Relaxed structures: P42/mmc PtS(112) on R-3c InF3(10-14)

1 cell of PtS(112) on 1 of InF3(10-14), with [1-10] along [1-210]; the film is strained by +3.4% and −2.3% in the plane and −0.4% along its normal. The learned potential PET-MAD placed the film on the substrate, for up to three pairs of terminations. DFT then relaxed up to 6 Å on each side of the interface, with the rest of the substrate held and the rest of the film rigid, and the same atoms of each slab alone.

The interface (42 F, 14 In, 24 Pt and 24 S atoms), relaxed in r2SCAN+rVV10:
104
Lattice="5.0827 0 0 0 7.6715 0 0 0 56" pbc="T T F"
F 1.116 3.408 7.134
F 3.954 7.295 7.172
In 0.065 2.79 8.639
In 5.019 6.635 8.65
F 4.273 4.696 8.744
F 0.828 0.858 8.768
F 3.441 2.084 9.557
F 1.65 5.92 9.556
F 0.933 3.143 10.494
F 4.158 6.971 10.509
F 1.75 0.426 11.485
In 2.567 2.33 11.462
F 3.331 4.262 11.48
In 2.513 6.166 11.464
F 4.245 1.588 12.406
F 0.838 5.421 12.406
F 1.673 2.641 13.32
F 3.409 6.476 13.32
In 0 1.873 14.288
F 4.277 3.791 14.288
In 0 5.709 14.288
F 0.805 7.627 14.288
F 3.409 1.105 15.256
F 1.673 4.941 15.256
F 0.868 2.172 16.154
F 4.215 6.008 16.154
In 2.541 1.405 17.123
F 3.347 3.323 17.123
In 2.541 5.24 17.123
F 1.736 7.158 17.123
F 4.215 0.637 18.091
F 0.868 4.473 18.091
F 1.673 1.704 18.989
F 3.409 5.54 18.989
In 0 0.936 19.957
F 4.277 2.854 19.957
In 0 4.772 19.957
F 0.805 6.69 19.957
F 3.409 0.169 20.925
F 1.673 4.004 20.925
F 0.901 1.221 21.812
F 4.182 5.057 21.811
In 2.593 0.481 22.793
F 3.32 2.421 22.799
In 2.49 4.316 22.793
F 1.763 6.257 22.799
F 0.798 3.64 23.802
F 4.286 7.478 23.801
F 1.757 0.82 24.656
F 3.327 4.654 24.656
F 4.261 1.971 25.625
F 0.823 5.807 25.626
In 0.11 0.11 25.662
In 4.975 3.946 25.662
F 1.566 3.005 26.443
F 3.52 6.84 26.443
S 1.256 0.378 28.013
S 3.83 4.213 28.013
Pt 2.512 2.311 28.134
Pt 2.573 6.147 28.134
S 3.776 1.802 29.897
Pt 0.041 3.697 29.878
S 1.31 5.638 29.897
Pt 5.045 7.533 29.877
Pt 2.555 1.345 31.803
S 1.25 3.253 31.795
Pt 2.531 5.181 31.803
S 3.837 7.088 31.795
S 1.297 0.88 33.694
Pt 0 2.798 33.694
S 3.788 4.717 33.694
Pt 0.004 6.634 33.694
Pt 2.545 0.466 35.604
S 3.838 2.384 35.604
Pt 2.542 4.302 35.603
S 1.247 6.221 35.604
S 3.788 0.054 37.514
Pt 0.004 1.97 37.514
S 1.297 3.888 37.514
Pt 0 5.806 37.513
S 1.247 1.558 39.424
Pt 2.545 3.474 39.424
S 3.838 5.392 39.424
Pt 2.542 7.311 39.423
Pt 0 1.143 41.333
S 3.788 3.062 41.334
Pt 0.004 4.979 41.334
S 1.297 6.896 41.334
S 3.838 0.729 43.244
Pt 2.542 2.647 43.243
S 1.247 4.566 43.244
Pt 2.545 6.483 43.243
Pt 0.035 0.252 45.103
S 1.286 2.193 45.132
Pt 5.052 4.088 45.104
S 3.799 6.029 45.13
S 3.805 3.617 46.998
S 1.277 7.454 46.999
Pt 2.479 1.744 47.1
Pt 2.604 5.581 47.098
Pt 0.192 2.976 48.572
Pt 4.883 6.813 48.567
S 3.869 1.151 48.876
S 1.206 4.988 48.868

The strained slab of P42/mmc PtS(112) alone (24 Pt and 24 S atoms), relaxed in r2SCAN+rVV10:
48
Lattice="5.0827 0 0 0 7.6715 0 0 0 34.56" pbc="T T F"
S 1.317 0.406 6.852
S 3.773 4.241 6.852
Pt 2.393 2.374 7.136
Pt 2.697 6.209 7.135
S 3.824 1.81 8.738
Pt 0.063 3.68 8.651
S 1.267 5.646 8.738
Pt 5.029 7.516 8.651
Pt 2.59 1.356 10.637
S 1.264 3.245 10.614
Pt 2.502 5.192 10.637
S 3.828 7.081 10.614
S 1.3 0.87 12.505
Pt 0.003 2.788 12.504
S 3.791 4.707 12.505
Pt 0.006 6.624 12.505
Pt 2.548 0.457 14.415
S 3.841 2.374 14.415
Pt 2.544 4.293 14.414
S 1.25 6.211 14.415
S 3.791 0.044 16.325
Pt 0.006 1.961 16.325
S 1.3 3.879 16.325
Pt 0.003 5.797 16.324
S 1.25 1.548 18.235
Pt 2.548 3.465 18.234
S 3.841 5.383 18.235
Pt 2.544 7.301 18.234
Pt 0.003 1.133 20.144
S 3.791 3.052 20.145
Pt 0.006 4.969 20.144
S 1.3 6.887 20.145
S 3.841 0.719 22.055
Pt 2.544 2.638 22.054
S 1.25 4.556 22.055
Pt 2.548 6.473 22.054
Pt 0.037 0.242 23.913
S 1.289 2.184 23.943
Pt 5.055 4.079 23.915
S 3.802 6.019 23.941
S 3.808 3.608 25.809
S 1.28 7.444 25.81
Pt 2.482 1.735 25.911
Pt 2.606 5.571 25.909
Pt 0.195 2.966 27.383
Pt 4.886 6.804 27.377
S 3.872 1.142 27.687
S 1.208 4.979 27.678
